Relaxed structures from a DFT study of the Σ3 (55-1)/(117)[1-10] asymmetric tilt grain boundary in fluorite CoSi2

They can include metastable forms and reference structures, such as a clean host or a free molecule. Learned potentials proposed many of the starting structures, and made any amorphous part.

One form of the boundary (70 Co and 140 Si atoms), relaxed in r2SCAN:
210
Lattice="7.5173 0 -0.0033 -1.8793 13.4211 0.0008 1.8851 -5.3252 26.5689" pbc="T T T"
Co 0 0 0
Co 3.759 0 0
Si 1.879 1.32 0.116
Si 5.639 1.314 0.105
Si 1.879 3.99 0.477
Si 5.638 3.981 0.483
Co 0 5.282 0.726
Co 3.759 5.286 0.711
Si 1.878 6.591 0.983
Si 5.641 6.593 0.963
Si 1.878 9.178 1.386
Si 5.638 9.191 1.362
Co 0.002 10.505 1.546
Co 3.756 10.504 1.546
Si 1.881 11.838 1.7
Si 5.636 11.837 1.698
Si 0.009 1.073 2.007
Si 3.751 1.072 2.008
Co 1.882 2.404 2.122
Co 5.638 2.369 2.118
Si -0.004 3.698 2.369
Si 3.766 3.701 2.364
Si 0.006 6.306 2.787
Si 3.754 6.31 2.778
Co 1.88 7.601 3.094
Co 5.64 7.614 3.053
Si 0.003 8.939 3.271
Si 3.759 8.94 3.27
Si 0.005 11.59 3.577
Si 3.754 11.592 3.574
Co 3.756 -0.479 3.728
Co 7.52 -0.489 3.728
Si 5.64 0.84 3.837
Si 1.876 0.862 3.823
Si 5.637 3.43 4.088
Si 1.886 3.515 4.086
Co -0.02 4.745 4.473
Co 3.786 4.757 4.464
Si 5.642 6.192 4.731
Si 1.881 6.072 4.764
Co 3.76 10.042 5.246
Si 1.881 8.638 5.251
Si 5.638 8.642 5.287
Co 0 10.04 5.25
Si 1.88 11.303 5.368
Si 5.64 11.301 5.36
Si 3.749 0.712 5.616
Si 7.522 0.695 5.624
Co 5.643 1.997 5.843
Co 1.868 2.062 5.778
Co 5.636 4.451 6.244
Si 0.013 5.843 6.392
Si 3.746 5.848 6.388
Si 0.03 3.178 6.638
Si 3.72 3.179 6.618
Co 5.638 6.851 7.088
Co 1.879 6.733 7.181
Si -0.095 10.493 7.44
Si 3.85 10.482 7.42
Si 3.744 -1.035 7.534
Si 1.896 0.735 7.478
Si 5.611 0.689 7.508
Si 7.523 -1.031 7.559
Co 5.632 2.847 8.14
Co 1.879 2.923 8.11
Si 1.869 8.754 8.164
Si 5.639 8.835 8.164
Si -0.013 7.019 8.588
Si 3.769 7.032 8.585
Co 1.882 -0.991 8.791
Co 5.626 -1.036 8.786
Si 5.635 5.088 8.845
Si 1.877 5.1 8.902
Si 0.002 3.24 9.404
Si 3.75 3.245 9.408
Co 0.02 9.209 9.404
Co 3.727 9.239 9.387
Si 1.878 1.396 9.844
Si 5.633 1.378 9.876
Si 3.752 -0.489 10.167
Si 7.516 -0.495 10.163
Co -0.023 5.405 10.211
Co 3.776 5.415 10.21
Si -0.003 11.149 10.653
Si 3.756 11.15 10.671
Si 5.634 9.35 10.785
Si 1.874 9.351 10.809
Co 3.751 1.627 11.087
Co 7.518 1.621 11.082
Si 0 7.519 11.128
Si 3.751 7.527 11.124
Si 1.876 5.596 11.533
Si 5.636 5.588 11.561
Co 3.755 -1.988 11.878
Co 7.515 -1.991 11.873
Si -0.008 3.791 11.942
Si 3.76 3.796 11.942
Si 1.875 1.917 12.43
Si 5.636 1.925 12.43
Co 1.876 7.726 12.423
Co 5.634 7.733 12.413
Si 3.755 0.114 12.817
Si 7.517 0.112 12.818
Si 1.873 -1.694 13.147
Si 5.637 -1.689 13.149
Co 1.876 4.049 13.271
Co 5.635 4.046 13.298
Si 1.874 9.785 13.42
Si 5.638 9.79 13.423
Si -0.005 7.984 13.752
Si 3.757 7.981 13.753
Co 5.635 0.37 14.146
Si 1.876 6.171 14.139
Si 5.636 6.179 14.14
Co 1.878 0.362 14.157
Si 3.751 4.3 14.628
Si 7.519 4.305 14.628
Co -0.004 10.086 14.696
Co 3.757 10.084 14.691
Si 1.876 2.508 15.009
Si 5.636 2.5 15.036
Si 3.76 0.569 15.445
Si 7.512 0.577 15.441
Co -0.007 6.475 15.488
Co 3.76 6.469 15.483
Si 1.878 -1.254 15.785
Si 5.637 -1.255 15.761
Si 3.755 -3.054 15.899
Si 7.515 -3.053 15.917
Co 3.735 2.681 16.36
Co 7.534 2.691 16.358
Si -0.004 8.59 16.407
Si 3.759 8.585 16.403
Si 1.879 6.718 16.694
Si 5.633 6.7 16.725
Co 3.785 -1.143 17.183
Co 7.491 -1.113 17.166
Si 3.761 4.851 17.162
Si 7.51 4.856 17.165
Si 1.877 3.007 17.725
Si 5.634 2.996 17.667
Co 1.885 9.131 17.784
Co 5.63 9.086 17.779
Si 3.743 1.064 17.984
Si 7.525 1.076 17.982
Si 1.873 -0.739 18.405
Si 5.642 -0.658 18.406
Co 1.88 5.249 18.43
Co 5.632 5.173 18.46
Si -0.011 9.127 19.011
Si 3.768 9.131 19.036
Si 3.661 -2.386 19.15
Si 7.606 -2.397 19.13
Si 1.901 7.407 19.061
Si 5.615 7.36 19.092
Co 5.632 1.363 19.389
Co 1.873 1.245 19.481
Si 7.481 4.918 19.931
Si 3.791 4.917 19.951
Si 3.765 2.247 20.182
Si 7.499 2.252 20.178
Co 1.875 3.645 20.326
Co 1.869 6.098 20.727
Co 5.643 6.034 20.792
Si -0.011 7.4 20.945
Si 3.763 7.384 20.953
Si 1.871 -3.206 21.21
Si 5.632 -3.207 21.202
Co 3.751 -1.946 21.324
Co 7.511 -1.944 21.319
Si 1.873 -0.546 21.282
Si 5.63 -0.542 21.319
Si 1.869 1.903 21.839
Si 5.631 2.024 21.806
Co 3.726 3.339 22.106
Co 7.531 3.35 22.097
Si 5.625 4.58 22.484
Si 1.874 4.666 22.482
Si 5.635 7.234 22.746
Si 1.871 7.256 22.733
Co -0.009 8.584 22.841
Co 3.756 8.575 22.841
Si 3.757 -3.496 22.996
Si 7.506 -3.494 22.993
Si 3.753 -0.844 23.299
Si 7.508 -0.844 23.299
Co 1.871 0.482 23.517
Co 5.631 0.495 23.476
Si 3.757 1.786 23.792
Si 7.505 1.79 23.783
Si 3.745 4.395 24.206
Si 7.515 4.398 24.201
Co 5.63 5.692 24.448
Co 1.873 5.726 24.452
Si 3.761 7.024 24.562
Si 7.503 7.023 24.562
Si 1.875 -3.741 24.871
Si 5.63 -3.742 24.869
Co 3.755 -2.409 25.024
Co 7.51 -2.409 25.024
Si 1.873 -1.095 25.207
Si 5.633 -1.082 25.184
Si 1.87 1.503 25.607
Si 5.634 1.504 25.587
Co 7.511 2.814 25.844
Co 3.752 2.809 25.859
Si 1.873 4.115 26.086
Si 5.632 4.106 26.093
Si 1.872 6.782 26.465
Si 5.632 6.775 26.453

One form of the boundary (34 Co and 68 Si atoms), relaxed in r2SCAN:
102
Lattice="3.7587 0 0 1.8793 13.4211 0.0023 -1.8793 1.6699 25.492" pbc="T T T"
Si 2.819 8.02 0.189
Co 4.698 9.349 0.425
Si 2.819 10.664 0.623
Si 2.819 13.285 0.96
Co 2.819 1.182 1.056
Si 0.94 2.508 1.262
Si 0.94 5.114 1.617
Co 2.819 6.455 1.891
Si 0.94 7.792 2.064
Si 4.698 10.366 2.517
Co 2.819 11.707 2.685
Si 4.698 13.057 2.77
Si 2.819 2.246 3.016
Co 0.94 3.598 3.335
Si 2.819 4.892 3.486
Si 2.819 7.496 3.867
Co 0.94 8.744 4.279
Si 2.819 10.111 4.335
Si 2.819 12.915 4.567
Co 2.819 0.8 4.776
Co 2.819 3.255 5.162
Si 0.94 4.531 5.354
Si 0.94 6.973 5.528
Si 0.94 1.916 5.698
Co 2.819 5.707 6.109
Si 4.698 12.873 6.447
Si 2.819 11.109 6.539
Si 0.94 9.18 6.755
Co 2.819 1.613 7.129
Si 2.819 7.551 7.473
Si 0.94 5.623 7.772
Co 0.94 11.215 7.812
Si 2.819 3.742 7.967
Si 0.94 1.846 8.454
Co 0.94 7.715 8.707
Si 4.698 13.455 8.859
Si 2.819 11.569 9.21
Co 0.94 4.006 9.281
Si 0.94 9.804 9.658
Si 2.819 7.971 10.013
Co 2.819 13.677 10.118
Si 0.94 6.097 10.336
Si 2.819 4.245 10.632
Co 2.819 10.074 10.935
Si 0.94 2.406 10.994
Si 4.698 13.967 11.444
Co 2.819 6.352 11.607
Si 2.819 12.166 11.863
Si 0.94 10.333 12.228
Co 2.819 2.666 12.313
Si 2.819 8.463 12.576
Si 0.94 6.632 12.916
Co 0.94 12.429 13.178
Si 2.819 4.762 13.263
Si 0.94 2.929 13.629
Co 0.94 8.743 13.885
Si -0.94 1.128 14.048
Si 2.819 12.689 14.498
Co 0.94 5.021 14.557
Si 0.94 10.85 14.859
Si 2.819 8.998 15.156
Co 0.94 1.418 15.373
Si 0.94 7.124 15.479
Si 2.819 5.292 15.834
Co 2.819 11.089 16.211
Si 0.94 3.526 16.282
Si -0.94 1.64 16.633
Co 2.819 7.38 16.785
Si 2.819 13.25 17.037
Si 0.94 11.353 17.524
Co 2.819 3.88 17.68
Si 2.819 9.472 17.719
Si 0.94 7.544 18.019
Co 0.94 13.483 18.363
Si 2.819 5.915 18.737
Si -0.94 2.222 19.045
Si 0.94 3.987 18.953
Co 0.94 9.388 19.382
Si 2.819 13.179 19.794
Si 2.819 8.122 19.964
Si 2.819 10.564 20.137
Co 0.94 11.841 20.33
Co 0.94 14.296 20.716
Si 0.94 2.18 20.925
Si 0.94 4.984 21.157
Co 2.819 6.351 21.213
Si 0.94 7.599 21.625
Si 0.94 10.204 22.006
Co 2.819 11.497 22.157
Si 0.94 12.849 22.476
Si -0.94 2.038 22.722
Co 0.94 3.389 22.806
Si -0.94 4.729 22.974
Si 2.819 7.303 23.428
Co 0.94 8.64 23.6
Si 2.819 9.981 23.874
Si 2.819 12.587 24.23
Co 0.94 13.913 24.436
Si 0.94 1.81 24.531
Si 0.94 4.431 24.868
Co -0.94 5.746 25.067
Si 0.94 7.075 25.303

One form of the boundary (35 Co and 70 Si atoms), relaxed in r2SCAN:
105
Lattice="3.7587 0 0 1.8793 13.4211 -0.0181 -1.8793 -2.1042 26.5213" pbc="T T T"
Co 0 0 0
Si 1.879 1.32 0.176
Si 1.879 3.961 0.551
Co 3.759 5.267 0.758
Si 1.879 6.579 0.933
Si 1.879 9.186 1.306
Co 3.759 10.516 1.49
Si 1.879 11.847 1.672
Si 3.759 1.077 2.03
Co 1.879 2.391 2.206
Si 3.759 3.698 2.468
Si 3.759 6.267 2.82
Co 1.879 7.576 3.013
Si 3.759 8.941 3.116
Si 3.759 11.605 3.501
Co 1.879 12.938 3.731
Si 1.879 0.858 3.899
Si 1.879 3.421 4.264
Co 3.759 4.736 4.566
Si 1.879 6.069 4.768
Si 1.879 8.673 4.923
Co 3.759 9.982 5.157
Si 1.879 11.346 5.262
Si 0 0.575 5.724
Co 1.879 1.894 5.943
Si 3.759 5.759 6.52
Si 3.759 8.384 6.634
Si 3.759 3.205 6.658
Co 1.879 9.869 7.018
Co 1.879 7.114 7.054
Si 1.879 0.557 7.62
Si 1.879 12.086 7.828
Co 1.879 2.783 8.262
Si 3.759 10.305 8.377
Si 3.759 6.741 8.839
Si 1.879 8.541 8.874
Co 3.759 12.422 9.116
Si 1.879 4.765 9.281
Si 0 2.978 9.588
Si 1.879 1.202 10.026
Co 3.759 8.738 10.069
Si 0 -0.703 10.477
Co 3.759 5.178 10.472
Si 3.759 10.892 10.902
Co 0 1.44 11.316
Si 1.879 9.028 11.373
Si 3.759 7.174 11.712
Si 1.879 5.407 11.849
Si 0 3.573 12.192
Co 1.879 11.16 12.183
Si 1.879 1.707 12.624
Si 0 -0.124 13.028
Co 1.879 7.421 13.011
Co 1.879 3.86 13.508
Si 3.759 11.405 13.49
Si 1.879 9.574 13.894
Co 1.879 0.122 14.336
Si 3.759 7.709 14.326
Si 1.879 5.875 14.669
Si 0 4.107 14.806
Si 1.879 2.254 15.145
Co 3.759 9.841 15.203
Si 0 0.389 15.616
Co 0 6.104 16.047
Si 3.759 11.985 16.042
Co 0 2.543 16.45
Si 1.879 10.079 16.492
Si 3.759 8.303 16.93
Si 1.879 6.516 17.238
Co 0 -1.141 17.403
Si 1.879 2.74 17.645
Si 0 4.54 17.68
Si 0 0.976 18.141
Co 1.879 8.498 18.257
Si 1.879 -0.805 18.691
Si 1.879 10.725 18.898
Co 1.879 1.412 19.5
Co 1.879 4.167 19.465
Si 0 2.898 19.884
Si 0 8.076 19.86
Si 0 5.522 19.998
Co 1.879 9.387 20.575
Si 3.759 10.706 20.795
Si 1.879 -0.064 21.256
Co 0 1.299 21.362
Si 1.879 2.609 21.596
Si 1.879 5.212 21.751
Co 0 6.545 21.952
Si 1.879 7.86 22.254
Si 1.879 10.424 22.619
Co 1.879 -1.657 22.787
Si 0 -0.324 23.018
Si 0 2.341 23.402
Co 1.879 3.705 23.505
Si 0 5.014 23.699
Si 0 7.583 24.05
Co 1.879 8.89 24.312
Si 0 10.204 24.489
Si 1.879 -0.566 24.847
Co 0 0.765 25.028
Si 1.879 2.095 25.212
Si 1.879 4.703 25.585
Co 0 6.014 25.761
Si 1.879 7.32 25.967
Si 1.879 9.961 26.342

One form of the boundary (34 Co and 68 Si atoms), relaxed in r2SCAN:
102
Lattice="3.7587 0 0 1.8793 13.4211 -0.0055 -1.8793 -1.8762 25.5303" pbc="T T T"
Si 2.819 8.025 0.19
Co 4.698 9.356 0.36
Si 2.819 10.681 0.559
Si 2.819 13.289 0.908
Co 2.819 1.181 1.137
Si 0.94 2.507 1.331
Si 0.94 5.083 1.673
Co 2.819 6.419 1.881
Si 4.698 7.789 2.006
Si 4.698 10.398 2.425
Co 2.819 11.735 2.605
Si 4.698 13.06 2.837
Si 2.819 2.199 3.12
Co 0.94 3.55 3.439
Si 2.819 4.889 3.493
Si 2.819 7.542 3.81
Co 4.698 8.781 4.128
Si 2.819 10.148 4.253
Si 2.819 12.814 4.587
Co 2.819 0.759 4.943
Co 2.819 3.347 5.187
Si 0.94 4.635 5.436
Si 0.94 2.018 5.554
Si 0.94 7.123 5.583
Si 4.698 12.372 6.241
Si 4.698 9.786 6.295
Co 2.819 11.2 6.25
Co 0.94 0.154 6.947
Si 2.819 7.408 7.151
Si 2.819 3.716 7.518
Si 0.94 5.592 7.596
Co 2.819 9.484 7.882
Si 0.94 2.024 8.188
Si 2.819 0.189 8.464
Co 2.819 5.766 8.696
Si 2.819 11.699 8.665
Si 0.94 9.791 9.189
Co 2.819 2.251 9.387
Si 2.819 7.982 9.601
Co 4.698 11.965 10.02
Si 0.94 6.129 10.063
Si 2.819 4.292 10.439
Si 0.94 2.464 10.747
Co 0.94 8.259 10.892
Si 2.819 0.624 11.086
Si 2.819 12.2 11.394
Co 0.94 4.554 11.71
Si 0.94 10.406 11.773
Si 2.819 8.578 12.176
Co 0.94 0.862 12.401
Si 0.94 6.69 12.568
Si 2.819 4.844 12.961
Co 2.819 10.673 13.129
Si 0.94 2.957 13.354
Si 2.819 1.128 13.756
Co 2.819 6.98 13.82
Si 0.94 -0.666 14.135
Si 0.94 10.91 14.443
Co 2.819 3.275 14.638
Si 2.819 9.07 14.782
Si 0.94 7.243 15.09
Co -0.94 -0.431 15.51
Si 2.819 5.406 15.466
Si 0.94 3.552 15.928
Co 0.94 9.283 16.143
Si 2.819 1.743 16.34
Co 0.94 5.768 16.834
Si 0.94 -0.164 16.865
Si 0.94 11.346 17.066
Si 2.819 9.51 17.342
Co 0.94 2.05 17.647
Si 2.819 5.942 17.934
Si 0.94 7.818 18.011
Si 0.94 4.127 18.379
Co 2.819 11.38 18.583
Si -0.94 1.748 19.235
Si -0.94 -0.838 19.289
Co 0.94 0.335 19.279
Si 2.819 4.411 19.947
Si 2.819 9.516 19.976
Si 2.819 6.899 20.094
Co 0.94 8.187 20.343
Co 0.94 10.776 20.586
Si 0.94 -1.28 20.943
Si 0.94 1.386 21.277
Co -0.94 2.753 21.401
Si 0.94 3.992 21.719
Si 0.94 6.645 22.037
Co 2.819 7.985 22.09
Si 0.94 9.336 22.409
Si -0.94 -1.525 22.692
Co 0.94 -0.201 22.924
Si -0.94 1.137 23.105
Si -0.94 3.745 23.524
Co 0.94 5.115 23.649
Si 2.819 6.452 23.856
Si 2.819 9.027 24.198
Co 0.94 10.353 24.392
Si 0.94 -1.755 24.621
Si 0.94 0.854 24.97
Co -0.94 2.178 25.169
Si 0.94 3.509 25.339
